Relaxed point defects in SnZn15Te16 (I-43m)

Each is one defect in a periodic cell, named by the atoms that it adds and removes. Nearby atoms may have rearranged, and its site needn't be the most stable one. Unless it was free, the lattice is the bulk crystal's, which may come from another functional.

One Te vacancy (Sn2Te31Zn30, charge +2), loosely relaxed in r2SCAN+rVV10:
63
Lattice="0 0 -12.2904 0 12.2904 0 12.2904 0 0" pbc="T T T"
Zn 6.177 6.179 -12.288
Sn 0.361 0.361 -11.929
Te 7.691 1.484 -10.808
Te 10.777 4.601 -10.835
Te 1.483 7.694 -10.808
Te 7.698 7.699 -10.76
Te 10.717 10.719 -10.798
Te 4.6 10.778 -10.835
Te 4.654 4.655 -10.692
Zn 6.224 3.027 -9.263
Zn 3.024 6.225 -9.266
Zn 9.3 6.19 -9.3
Zn 6.19 9.301 -9.299
Zn 12.275 9.201 -9.244
Zn 9.198 12.277 -9.244
Zn 11.943 3.457 -8.835
Zn 3.457 11.945 -8.834
Te 8.002 4.4 -7.89
Te 4.398 8.003 -7.891
Te 10.777 1.457 -7.692
Te 10.767 7.68 -7.693
Te 1.456 10.778 -7.692
Te 7.679 10.768 -7.692
Te 4.653 1.601 -7.635
Te 1.599 4.655 -7.638
Sn 5.914 5.918 -6.376
Zn 9.185 9.185 -6.179
Zn 6.177 0.002 -6.112
Zn 3.024 3.028 -6.065
Zn 9.301 2.991 -6.102
Zn 0.002 6.178 -6.114
Zn 2.99 9.3 -6.101
Zn 12.268 12.27 -6.108
Te 1.483 1.484 -4.597
Te 7.698 1.532 -4.594
Te 10.768 4.597 -4.611
Te 7.649 7.648 -4.643
Te 1.53 7.699 -4.594
Te 10.714 10.714 -4.646
Te 4.597 10.767 -4.611
Te 4.4 4.402 -4.288
Zn 12.276 3.046 -3.09
Zn 9.185 6.111 -3.107
Zn 6.111 9.183 -3.109
Zn 12.212 9.195 -3.097
Zn 9.192 12.212 -3.098
Zn 3.047 12.277 -3.091
Zn 6.19 2.991 -2.991
Zn 2.989 6.19 -2.991
Te 10.716 1.493 -1.572
Te 10.712 7.647 -1.579
Te 1.493 10.721 -1.572
Te 7.644 10.712 -1.579
Te 4.6 1.459 -1.513
Te 1.457 4.6 -1.512
Te 7.678 4.598 -1.523
Te 4.597 7.68 -1.525
Zn 3.457 3.458 -0.348
Zn 9.192 9.194 -0.079
Zn 9.198 3.048 -0.014
Zn 12.268 6.185 -0.023
Zn 3.047 9.2 -0.016
Zn 6.184 12.269 -0.024

One Te vacancy (Sn2Te31Zn30, charge -2, atomic moments summing to 1.1 μB), relaxed in r2SCAN+rVV10:
63
Lattice="0 0 -12.2904 0 12.2904 0 12.2904 0 0" pbc="T T T"
Zn 6.133 6.13 -12.271
Zn 3.106 2.91 -12.223
Zn 9.297 9.279 -12.23
Sn 1.306 1.429 -10.862
Te 4.608 10.734 -10.857
Te 7.677 1.468 -10.822
Te 10.69 4.632 -10.809
Te 1.464 7.679 -10.84
Te 7.667 7.701 -10.778
Te 10.84 10.853 -10.826
Te 4.594 4.588 -10.75
Zn 3.106 0.074 -9.399
Zn 6.173 3.006 -9.279
Zn 12.198 2.958 -9.35
Zn 2.966 6.14 -9.298
Zn 9.276 6.217 -9.29
Zn 6.151 9.305 -9.305
Zn 12.225 9.271 -9.291
Zn 9.246 12.213 -9.274
Te 7.975 4.391 -7.895
Te 4.347 7.973 -7.939
Te 1.496 10.818 -7.762
Te 4.595 1.538 -7.702
Te 10.7 1.487 -7.666
Te 1.473 4.552 -7.742
Te 10.77 7.687 -7.69
Te 7.656 10.752 -7.694
Sn 5.89 5.907 -6.385
Zn 6.133 0.017 -6.156
Zn 2.96 2.993 -6.154
Zn 0.014 6.12 -6.171
Zn 9.21 9.22 -6.163
Zn 2.968 9.324 -6.153
Zn 12.227 12.246 -6.187
Zn 9.283 2.994 -6.073
Te 7.653 7.638 -4.653
Te 1.46 1.45 -4.613
Te 7.668 1.513 -4.588
Te 10.768 4.601 -4.603
Te 1.526 7.674 -4.621
Te 4.602 10.742 -4.635
Te 10.734 10.719 -4.606
Te 4.346 4.35 -4.32
Zn 9.21 6.13 -3.068
Zn 6.136 9.192 -3.093
Zn 3.002 12.176 -3.05
Zn 9.296 0.057 -3.013
Zn 6.148 2.983 -2.986
Zn 12.22 3 -3.022
Zn 2.968 6.138 -2.972
Zn 0.072 9.269 -3.026
Te 4.603 1.435 -1.553
Te 10.734 7.691 -1.571
Te 7.717 10.703 -1.586
Te 1.494 4.533 -1.473
Te 7.655 4.595 -1.54
Te 4.599 7.65 -1.546
Te 1.449 10.835 -1.458
Te 10.836 1.464 -1.442
Zn 9.243 3.015 -0.079
Zn 3.003 9.243 -0.116
Zn 6.168 12.221 -0.069
Zn 12.227 6.11 -0.041

One Te vacancy (Sn2Te31Zn30, charge +1, atomic moments summing to 0.4 μB), loosely relaxed in r2SCAN+rVV10:
63
Lattice="0 0 -12.2904 0 12.2904 0 12.2904 0 0" pbc="T T T"
Zn 6.162 6.164 -12.268
Sn 0.405 0.404 -11.887
Te 7.69 1.48 -10.812
Te 10.805 4.573 -10.813
Te 1.479 7.691 -10.811
Te 10.719 10.721 -10.768
Te 4.573 10.804 -10.813
Te 4.64 4.641 -10.69
Te 7.696 7.698 -10.743
Zn 6.217 3.031 -9.261
Zn 3.031 6.217 -9.261
Zn 9.327 6.174 -9.299
Zn 6.174 9.329 -9.297
Zn 12.275 9.207 -9.23
Zn 9.205 12.276 -9.229
Zn 3.24 12.198 -9.052
Zn 12.195 3.248 -9.043
Te 8.015 4.392 -7.898
Te 4.391 8.017 -7.898
Te 10.805 1.479 -7.718
Te 4.64 1.602 -7.651
Te 10.773 7.676 -7.683
Te 1.477 10.805 -7.719
Te 7.677 10.775 -7.68
Te 1.602 4.644 -7.649
Sn 5.891 5.893 -6.4
Zn 9.185 9.184 -6.17
Zn 6.161 0.024 -6.128
Zn 3.03 3.031 -6.074
Zn 9.327 2.992 -6.117
Zn 0.021 6.164 -6.128
Zn 2.989 9.328 -6.117
Zn 12.263 12.263 -6.134
Te 7.633 7.632 -4.659
Te 1.479 1.48 -4.601
Te 7.696 1.548 -4.594
Te 10.774 4.609 -4.615
Te 1.544 7.699 -4.593
Te 10.717 10.719 -4.637
Te 4.608 10.774 -4.616
Te 4.392 4.395 -4.276
Zn 12.276 3.062 -3.085
Zn 9.185 6.121 -3.107
Zn 6.12 9.183 -3.109
Zn 12.235 9.205 -3.086
Zn 9.201 12.238 -3.088
Zn 3.062 12.276 -3.085
Zn 6.174 2.994 -2.964
Zn 2.99 6.176 -2.965
Te 10.72 1.523 -1.571
Te 10.717 7.654 -1.572
Te 1.523 10.722 -1.569
Te 7.653 10.717 -1.575
Te 4.573 1.479 -1.488
Te 1.478 4.573 -1.487
Te 7.677 4.611 -1.517
Te 4.609 7.676 -1.518
Zn 3.238 3.238 -0.091
Zn 9.201 9.203 -0.053
Zn 9.206 3.062 -0.015
Zn 12.263 6.157 -0.029
Zn 3.062 9.206 -0.016
Zn 6.157 12.263 -0.03

One Te vacancy (Sn2Te31Zn30, charge -1, atomic moments summing to 0.5 μB), relaxed in r2SCAN+rVV10:
63
Lattice="0 0 -12.2904 0 12.2904 0 12.2904 0 0" pbc="T T T"
Zn 6.12 6.147 -12.273
Sn 0.349 0.733 -11.566
Zn 3.135 2.448 -11.58
Te 7.663 1.487 -10.805
Te 10.754 4.608 -10.824
Te 1.477 7.688 -10.822
Te 7.671 7.704 -10.756
Te 4.58 10.825 -10.818
Te 4.627 4.584 -10.718
Te 10.727 10.759 -10.742
Zn 3.126 0.629 -9.759
Zn 12.26 2.874 -9.421
Zn 2.999 6.129 -9.284
Zn 9.332 6.213 -9.29
Zn 6.119 9.332 -9.296
Zn 6.221 3.084 -9.212
Zn 0.056 9.29 -9.209
Zn 9.176 12.271 -9.214
Te 8.035 4.435 -7.859
Te 4.34 7.976 -7.919
Te 1.594 11.007 -7.904
Te 1.496 4.502 -7.787
Te 10.751 1.475 -7.688
Te 4.64 1.581 -7.691
Te 10.813 7.711 -7.693
Te 7.651 10.749 -7.672
Sn 5.932 5.955 -6.338
Zn 3 3.012 -6.153
Zn 0.054 6.11 -6.19
Zn 9.23 9.217 -6.166
Zn 2.942 9.41 -6.219
Zn 0.016 12.245 -6.208
Zn 6.129 0.019 -6.138
Zn 9.327 3.005 -6.077
Te 1.477 1.474 -4.599
Te 7.67 1.542 -4.579
Te 10.81 4.607 -4.588
Te 1.571 7.663 -4.641
Te 7.692 7.685 -4.609
Te 10.777 10.731 -4.641
Te 4.578 10.765 -4.619
Te 4.346 4.378 -4.315
Zn 9.228 6.128 -3.076
Zn 0.045 9.217 -3.086
Zn 6.108 9.205 -3.086
Zn 9.255 12.266 -3.089
Zn 0.057 3.101 -3.002
Zn 3.048 12.262 -3.026
Zn 6.109 2.995 -2.947
Zn 2.933 6.077 -2.891
Te 10.774 7.662 -1.572
Te 7.717 10.703 -1.591
Te 10.73 1.557 -1.538
Te 7.65 4.621 -1.541
Te 4.577 7.669 -1.533
Te 1.472 10.782 -1.509
Te 4.571 1.474 -1.447
Te 1.592 4.406 -1.298
Zn 0.012 6.089 -0.067
Zn 6.175 12.216 -0.072
Zn 9.177 3.077 -0.021
Zn 9.252 9.202 -0.03
Zn 3.048 9.258 -0.035

One Te vacancy (Sn2Te31Zn30, charge -3, atomic moments summing to 0.6 μB), loosely relaxed in r2SCAN+rVV10:
63
Lattice="0 0 -12.2904 0 12.2904 0 12.2904 0 0" pbc="T T T"
Zn 9.248 9.229 -12.24
Zn 3.015 2.577 -11.598
Sn 0.886 0.969 -11.196
Te 7.705 1.48 -10.818
Te 10.749 4.647 -10.806
Te 1.467 7.7 -10.823
Te 7.633 7.681 -10.768
Te 4.616 10.783 -10.848
Te 10.767 10.779 -10.799
Te 4.62 4.596 -10.711
Zn 3.069 0.465 -9.719
Zn 0.194 2.888 -9.537
Zn 2.994 6.161 -9.269
Zn 9.297 6.208 -9.321
Zn 6.141 9.332 -9.312
Zn 6.22 3.044 -9.24
Zn 12.274 9.303 -9.232
Zn 9.274 12.254 -9.228
Te 8.016 4.411 -7.866
Te 4.359 7.997 -7.909
Te 1.547 10.902 -7.794
Te 10.788 1.523 -7.699
Te 4.603 1.556 -7.719
Te 1.499 4.556 -7.747
Te 10.768 7.696 -7.695
Te 7.663 10.763 -7.688
Sn 5.877 5.904 -6.398
Zn 6.11 0.012 -6.161
Zn 0.01 6.104 -6.19
Zn 9.208 9.214 -6.164
Zn 2.922 9.364 -6.168
Zn 12.255 12.245 -6.194
Zn 2.987 3.011 -6.148
Zn 9.323 2.951 -6.091
Te 7.635 7.638 -4.657
Te 1.466 1.471 -4.594
Te 7.64 1.527 -4.599
Te 10.77 4.594 -4.598
Te 1.528 7.644 -4.649
Te 10.733 10.729 -4.621
Te 4.577 10.758 -4.622
Te 4.363 4.374 -4.318
Zn 9.27 0.057 -3.053
Zn 9.208 6.128 -3.083
Zn 0.059 9.231 -3.081
Zn 6.116 9.208 -3.093
Zn 12.278 3.068 -2.982
Zn 3.027 12.234 -3.005
Zn 6.112 2.959 -2.941
Zn 2.916 6.104 -2.936
Te 4.578 7.661 -1.557
Te 10.725 7.695 -1.586
Te 7.723 10.703 -1.599
Te 10.8 1.487 -1.489
Te 7.656 4.598 -1.544
Te 1.448 10.773 -1.522
Te 4.559 1.481 -1.443
Te 1.54 4.503 -1.383
Zn 9.271 3.061 -0.054
Zn 12.251 6.126 -0.076
Zn 3.02 9.268 -0.077
Zn 6.182 12.226 -0.083
Zn 6.11 6.128 -0.005

One Zn vacancy (Sn2Te32Zn29, charge -2), relaxed in r2SCAN+rVV10:
63
Lattice="0 0 -12.2904 0 12.2904 0 12.2904 0 0" pbc="T T T"
Zn 9.157 3.176 -12.242
Zn 6.061 6.062 -12.205
Zn 3.177 9.158 -12.241
Zn 9.182 9.185 -12.237
Te 7.682 1.504 -10.793
Te 1.616 1.618 -10.832
Te 4.505 4.512 -10.812
Te 10.823 4.626 -10.783
Te 1.502 7.684 -10.793
Te 4.626 10.825 -10.784
Te 7.633 7.633 -10.742
Te 10.526 10.528 -10.409
Zn 3.01 0.075 -9.265
Zn 0.073 3.011 -9.265
Zn 6.118 3.126 -9.312
Zn 3.125 6.127 -9.307
Zn 9.321 6.18 -9.287
Zn 6.182 9.323 -9.289
Zn 9.152 0.068 -9.124
Zn 0.067 9.153 -9.125
Te 7.999 4.378 -7.907
Te 4.378 8.009 -7.904
Te 10.814 1.519 -7.667
Te 4.603 1.575 -7.699
Te 1.573 4.606 -7.7
Te 1.516 10.816 -7.668
Te 10.769 7.658 -7.634
Te 7.657 10.771 -7.633
Sn 5.95 5.954 -6.36
Zn 6.107 0.027 -6.173
Zn 0.027 6.111 -6.173
Zn 0.001 0.003 -6.108
Zn 3.045 3.049 -6.106
Zn 9.318 3.009 -6.099
Zn 9.235 9.236 -6.129
Zn 3.005 9.324 -6.095
Te 1.515 1.519 -4.563
Te 7.649 1.549 -4.647
Te 10.761 4.659 -4.629
Te 1.546 7.651 -4.643
Te 7.693 7.695 -4.601
Te 4.657 10.763 -4.626
Te 10.758 10.762 -4.568
Te 4.42 4.421 -4.308
Zn 3.272 0.111 -3.073
Zn 9.205 0.065 -3.084
Zn 0.105 3.276 -3.075
Zn 0.061 9.208 -3.083
Zn 9.226 6.158 -3.044
Zn 6.157 9.227 -3.044
Zn 6.151 2.943 -2.932
Zn 2.942 6.152 -2.93
Te 10.586 1.864 -1.734
Te 1.863 10.586 -1.734
Te 7.645 4.658 -1.525
Te 4.657 7.646 -1.525
Te 10.749 7.734 -1.538
Te 7.734 10.751 -1.54
Te 4.57 1.601 -1.404
Te 1.598 4.572 -1.405
Zn 6.133 0.022 -0.101
Zn 0.021 6.134 -0.099
Sn 12.142 12.144 -0.104

One Sn vacancy (SnTe32Zn30, charge -2), relaxed in r2SCAN+rVV10:
63
Lattice="0 0 -12.2904 0 12.2904 0 12.2904 0 0" pbc="T T T"
Zn 6.149 6.148 -12.268
Zn 3.017 3.018 -12.183
Zn 9.28 9.279 -12.212
Te 1.432 1.433 -10.862
Te 7.712 1.487 -10.811
Te 10.806 4.584 -10.795
Te 1.486 7.713 -10.811
Te 4.586 10.806 -10.794
Te 10.832 10.833 -10.832
Te 4.611 4.614 -10.732
Te 7.69 7.689 -10.746
Zn 3.02 0.114 -9.278
Zn 0.112 3.02 -9.277
Zn 6.2 3.023 -9.279
Zn 3.022 6.203 -9.277
Zn 9.348 6.179 -9.301
Zn 6.181 9.348 -9.301
Zn 12.226 9.29 -9.273
Zn 9.289 12.226 -9.274
Te 8.001 4.398 -7.899
Te 4.399 8.003 -7.899
Te 10.807 1.502 -7.712
Te 4.613 1.57 -7.684
Te 1.569 4.615 -7.685
Te 10.785 7.696 -7.678
Te 1.503 10.807 -7.712
Te 7.697 10.784 -7.677
Sn 5.953 5.954 -6.344
Zn 6.148 0.031 -6.148
Zn 3.018 3.02 -6.095
Zn 9.347 2.997 -6.119
Zn 0.032 6.148 -6.148
Zn 9.241 9.239 -6.144
Zn 2.998 9.347 -6.118
Zn 12.27 12.269 -6.145
Te 1.486 1.486 -4.578
Te 7.689 1.553 -4.607
Te 10.784 4.62 -4.602
Te 1.554 7.689 -4.608
Te 7.692 7.692 -4.604
Te 10.749 10.748 -4.585
Te 4.621 10.784 -4.601
Te 4.398 4.398 -4.295
Zn 9.242 6.152 -3.058
Zn 6.152 9.241 -3.058
Zn 9.279 0.084 -3.017
Zn 6.18 2.999 -2.95
Zn 12.222 3.024 -3.005
Zn 2.999 6.18 -2.95
Zn 0.086 9.278 -3.017
Zn 3.024 12.222 -3.004
Te 4.584 1.505 -1.492
Te 10.833 1.461 -1.462
Te 1.505 4.584 -1.491
Te 7.698 4.621 -1.513
Te 4.621 7.698 -1.513
Te 10.75 7.712 -1.548
Te 7.711 10.749 -1.547
Te 1.461 10.832 -1.461
Zn 9.289 3.022 -0.072
Zn 3.024 9.29 -0.071
Zn 12.271 6.148 -0.029
Zn 6.147 12.271 -0.03

One interstitial Te atom (Sn2Te33Zn30, charge -2), loosely relaxed in r2SCAN+rVV10:
65
Lattice="0 0 -12.2904 0 12.2904 0 12.2904 0 0" pbc="T T T"
Zn 9.297 3.045 -12.258
Zn 6.179 6.044 -12.267
Zn 3.208 9.097 -12.255
Zn 9.278 9.058 -12.25
Te 7.779 1.297 -11.01
Te 10.934 4.614 -10.91
Te 1.542 7.615 -10.856
Te 1.583 1.442 -10.843
Te 4.672 10.762 -10.849
Te 4.651 4.539 -10.712
Te 7.682 7.557 -10.714
Te 10.613 10.453 -10.475
Zn 0.002 3.005 -9.348
Zn 3.045 6.084 -9.307
Zn 6.238 9.279 -9.343
Zn 3.138 12.264 -9.293
Zn 9.224 0.035 -9.241
Zn 0.05 9.013 -9.187
Te 8.586 3.633 -8.788
Zn 8.563 6.215 -8.551
Zn 6.002 3.688 -8.544
Te 4.383 7.958 -8.023
Te 1.545 10.719 -7.785
Te 10.937 1.376 -7.698
Te 4.64 1.528 -7.738
Te 1.555 4.529 -7.749
Te 10.72 7.557 -7.684
Te 7.716 10.739 -7.697
Te 6.855 5.357 -6.691
Zn 9.186 3.096 -6.326
Zn 3.043 2.959 -6.213
Zn 12.289 6.056 -6.219
Zn 3.02 9.28 -6.197
Zn 9.362 9.269 -6.2
Zn 0.094 12.18 -6.205
Zn 6.163 12.273 -6.22
Sn 5.233 7.047 -5.278
Te 1.545 1.435 -4.657
Te 7.704 1.514 -4.734
Te 10.736 4.583 -4.718
Te 1.55 7.582 -4.7
Te 4.684 10.728 -4.673
Te 10.872 10.742 -4.617
Te 7.997 7.943 -4.383
Te 4.372 4.241 -4.348
Zn 0.07 3.115 -3.253
Zn 3.208 0.028 -3.171
Zn 9.247 12.286 -3.195
Zn 6.27 2.98 -3.057
Zn 9.303 6.091 -3.052
Zn 0.065 9.12 -3.143
Zn 3.058 6.095 -3.028
Zn 6.208 9.259 -3
Te 10.63 1.78 -1.851
Te 1.912 10.476 -1.803
Te 4.707 1.449 -1.551
Te 1.606 4.491 -1.579
Te 7.847 10.677 -1.563
Te 7.728 4.581 -1.541
Te 4.698 7.588 -1.534
Te 10.867 7.626 -1.55
Sn 12.118 11.996 -0.277
Zn 0.117 6.022 -0.125
Zn 6.259 12.146 -0.14
Zn 3.173 2.987 -0.009

One interstitial Te atom (Sn2Te33Zn30, charge -1, atomic moments summing to 0.6 μB), loosely relaxed in r2SCAN+rVV10:
65
Lattice="0 0 -12.2904 0 12.2904 0 12.2904 0 0" pbc="T T T"
Zn 6.184 6.039 -12.284
Zn 3.213 9.099 -12.265
Zn 9.283 9.065 -12.251
Te 7.847 1.345 -10.963
Te 1.589 1.423 -10.857
Te 10.915 4.564 -10.876
Te 1.541 7.618 -10.852
Te 4.679 10.768 -10.851
Te 4.621 4.543 -10.751
Te 7.664 7.571 -10.722
Te 10.627 10.43 -10.471
Zn 0.055 3.001 -9.356
Zn 3.04 6.091 -9.307
Zn 6.227 9.29 -9.342
Zn 3.129 12.245 -9.299
Zn 0.059 9.01 -9.179
Zn 9.245 12.281 -9.24
Te 8.488 3.759 -8.746
Zn 5.868 3.661 -8.589
Zn 8.516 6.346 -8.514
Te 4.393 7.952 -8.011
Te 1.538 10.722 -7.774
Te 10.957 1.366 -7.738
Te 4.628 1.494 -7.733
Te 1.569 4.531 -7.744
Te 10.724 7.564 -7.671
Te 7.722 10.733 -7.702
Te 6.818 5.219 -6.69
Zn 9.302 2.981 -6.348
Zn 3.051 2.956 -6.209
Zn 0 6.048 -6.217
Zn 3.015 9.289 -6.195
Zn 9.362 9.278 -6.192
Zn 0.092 12.183 -6.182
Zn 6.179 12.26 -6.219
Sn 5.208 7.079 -5.273
Te 7.711 1.519 -4.752
Te 1.566 1.432 -4.654
Te 10.727 4.577 -4.739
Te 1.549 7.583 -4.702
Te 4.697 10.724 -4.673
Te 10.863 10.738 -4.608
Te 7.97 7.927 -4.405
Te 4.371 4.267 -4.345
Zn 0.087 3.132 -3.279
Zn 3.22 0.007 -3.161
Zn 9.241 0 -3.202
Zn 6.277 2.987 -3.062
Zn 9.292 6.084 -3.061
Zn 0.066 9.119 -3.134
Zn 3.044 6.117 -3.005
Zn 6.242 9.294 -2.982
Te 10.653 1.782 -1.899
Te 1.903 10.48 -1.791
Te 4.726 1.449 -1.559
Te 1.587 4.505 -1.571
Te 10.854 7.616 -1.552
Te 7.741 4.567 -1.537
Te 4.717 7.603 -1.543
Te 7.854 10.712 -1.534
Sn 12.096 11.997 -0.288
Zn 0.087 6.021 -0.087
Zn 6.273 12.198 -0.089
Zn 3.155 2.963 -0.042
Zn 9.351 3.023 -0.019

One interstitial Zn atom (Sn2Te32Zn31, charge +2), loosely relaxed in r2SCAN+rVV10:
65
Lattice="0 0 -12.2904 0 12.2904 0 12.2904 0 0" pbc="T T T"
Zn 3.08 3.084 -12.26
Zn 6.099 6.14 -12.269
Zn 3.158 9.164 -12.227
Zn 9.163 9.186 -12.217
Te 7.628 1.441 -10.852
Te 1.543 1.518 -10.774
Te 10.865 4.668 -10.841
Te 4.584 4.623 -10.725
Te 7.613 7.648 -10.724
Te 1.516 7.704 -10.743
Te 4.617 10.776 -10.729
Te 10.561 10.537 -10.439
Zn 9.506 2.791 -9.483
Zn 6.071 3.01 -9.282
Zn 9.335 6.272 -9.299
Zn 3.079 0.032 -9.206
Zn 0.141 3.086 -9.212
Zn 3.041 6.166 -9.224
Zn 6.166 9.269 -9.211
Zn 0.032 9.152 -9.09
Zn 9.144 12.226 -9.092
Te 8.048 4.298 -7.992
Te 4.583 1.567 -7.668
Te 1.552 4.632 -7.66
Te 4.434 7.871 -7.741
Te 1.561 10.764 -7.677
Te 10.877 1.447 -7.618
Te 10.75 7.673 -7.607
Te 7.626 10.752 -7.594
Sn 6.104 5.996 -6.293
Zn 6.099 0.025 -6.15
Zn 3.039 3.067 -6.127
Zn -0.001 6.143 -6.149
Zn 9.228 9.246 -6.11
Zn 9.34 2.99 -6.019
Zn 3.009 9.299 -6.039
Zn 0.128 12.14 -6.017
Te 1.518 1.547 -4.584
Te 7.614 1.566 -4.643
Te 10.75 4.686 -4.617
Te 1.505 7.667 -4.623
Te 4.644 10.781 -4.612
Te 10.738 10.771 -4.551
Te 7.687 7.747 -4.543
Te 4.434 4.549 -4.421
Zn 3.162 0.063 -3.124
Zn 9.163 0.073 -3.105
Zn 0.033 3.203 -3.139
Zn 0.019 9.21 -3.077
Zn 6.166 3.078 -3.024
Zn 9.228 6.182 -3.043
Zn 3.009 6.25 -2.991
Zn 6.122 9.261 -3.03
Te 10.562 1.85 -1.756
Te 1.858 10.551 -1.74
Te 4.619 1.561 -1.513
Te 1.561 4.614 -1.525
Te 7.625 4.696 -1.541
Te 4.643 7.679 -1.51
Te 10.74 7.736 -1.515
Te 7.74 10.74 -1.55
Sn 12.094 12.072 -0.219
Zn 9.141 3.194 -0.069
Zn 0.121 6.262 -0.139
Zn 6.056 12.141 -0.147

One interstitial Zn atom (Sn2Te32Zn31, charge +3, atomic moments summing to 0.7 μB), loosely relaxed in r2SCAN+rVV10:
65
Lattice="0 0 -12.2904 0 12.2904 0 12.2904 0 0" pbc="T T T"
Zn 6.126 6.166 -12.269
Zn 3.127 9.178 -12.224
Te 7.608 1.43 -10.859
Te 10.868 4.653 -10.862
Te 1.515 7.691 -10.75
Te 4.616 4.652 -10.717
Te 7.637 7.675 -10.723
Te 4.606 10.771 -10.736
Te 1.671 1.641 -10.648
Te 10.609 10.591 -10.596
Zn 9.5 2.792 -9.497
Zn 6.076 3.015 -9.275
Zn 9.345 6.259 -9.314
Zn 0.093 3.139 -9.15
Zn 3.047 6.168 -9.219
Zn 6.152 9.265 -9.212
Zn 0.031 9.16 -9.137
Zn 9.147 12.229 -9.144
Zn 3.141 12.287 -9.142
Te 8.058 4.296 -7.993
Te 4.437 7.868 -7.733
Te 1.55 10.752 -7.692
Te 10.869 1.428 -7.636
Te 4.615 1.572 -7.638
Te 1.558 4.66 -7.631
Te 10.752 7.686 -7.636
Te 7.636 10.758 -7.629
Sn 6.112 5.995 -6.296
Zn 6.126 0.021 -6.124
Zn 3.047 3.071 -6.123
Zn 12.287 6.168 -6.122
Zn 9.204 9.229 -6.14
Zn 3.002 9.296 -6.051
Zn 9.345 2.976 -6.031
Zn 0.127 12.141 -6.032
Te 1.515 1.54 -4.599
Te 7.637 1.567 -4.615
Te 10.752 4.654 -4.604
Te 1.502 7.696 -4.593
Te 4.612 10.784 -4.601
Te 10.719 10.755 -4.597
Te 7.681 7.741 -4.549
Te 4.437 4.557 -4.423
Zn 3.127 0.066 -3.113
Zn 0.031 3.153 -3.13
Zn 9.204 6.151 -3.061
Zn 6.087 9.237 -3.053
Zn 12.224 9.196 -3.093
Zn 9.142 12.284 -3.127
Zn 6.151 3.077 -3.025
Zn 3.003 6.239 -2.994
Te 10.608 1.694 -1.7
Te 1.694 10.616 -1.675
Te 7.696 10.717 -1.573
Te 4.606 1.553 -1.518
Te 1.55 4.598 -1.538
Te 7.636 4.662 -1.533
Te 4.612 7.689 -1.507
Te 10.72 7.693 -1.533
Zn 9.146 3.146 -0.061
Zn 0.127 6.256 -0.148
Zn 6.045 12.14 -0.15
Zn 3.141 3.148 -0.003
Zn 9.142 9.164 -0.006
Sn 12.264 12.263 -0.027

One interstitial Zn atom (Sn2Te32Zn31, charge +1, atomic moments summing to 0.6 μB), relaxed in r2SCAN+rVV10:
65
Lattice="0 0 -12.2904 0 12.2904 0 12.2904 0 0" pbc="T T T"
Zn 3.051 3.077 -12.25
Zn 6.086 6.141 -12.265
Zn 3.182 9.186 -12.227
Zn 9.161 9.209 -12.2
Te 10.866 4.854 -10.971
Te 7.629 1.44 -10.849
Te 1.493 1.479 -10.81
Te 4.576 4.61 -10.715
Te 1.548 7.744 -10.735
Te 7.591 7.665 -10.724
Te 4.615 10.787 -10.716
Te 10.549 10.549 -10.399
Zn 9.768 2.696 -9.599
Zn 6.106 3.001 -9.288
Zn 12.252 2.995 -9.294
Zn 9.348 6.283 -9.339
Zn 3.053 0.039 -9.213
Zn 3.002 6.13 -9.217
Zn 6.134 9.256 -9.193
Zn 0.047 9.17 -9.071
Zn 9.147 12.271 -9.045
Te 8.187 4.192 -8.098
Te 4.576 1.575 -7.68
Te 1.462 4.553 -7.737
Te 4.438 7.811 -7.728
Te 10.745 7.68 -7.604
Te 7.61 10.744 -7.591
Te 1.569 10.775 -7.641
Te 10.865 1.319 -7.438
Sn 6.211 5.943 -6.347
Zn 3.002 3.074 -6.16
Zn 12.286 6.113 -6.176
Zn 6.086 0.024 -6.15
Zn 3.023 9.277 -6.051
Zn 9.227 9.259 -6.09
Zn 9.347 2.951 -6.009
Zn 0.128 12.129 -5.928
Te 7.591 1.566 -4.625
Te 10.744 4.685 -4.61
Te 1.501 7.65 -4.639
Te 4.641 10.771 -4.606
Te 1.547 1.555 -4.547
Te 4.438 4.563 -4.479
Te 7.684 7.751 -4.538
Te 10.735 10.755 -4.499
Zn 3.181 0.063 -3.104
Zn 9.161 0.09 -3.081
Zn 0.047 3.219 -3.12
Zn 0.033 9.208 -3.083
Zn 6.133 3.096 -3.033
Zn 3.023 6.24 -3.013
Zn 9.227 6.199 -3.031
Zn 6.139 9.272 -3.018
Te 10.549 1.89 -1.74
Te 1.855 10.563 -1.727
Te 4.614 1.573 -1.502
Te 1.569 4.649 -1.515
Te 7.609 4.699 -1.545
Te 4.642 7.685 -1.519
Te 10.735 7.791 -1.536
Te 7.728 10.763 -1.527
Zn 0.129 6.364 -0.162
Sn 12.018 12.043 -0.246
Zn 6.073 12.189 -0.101
Zn 9.147 3.245 -0.018
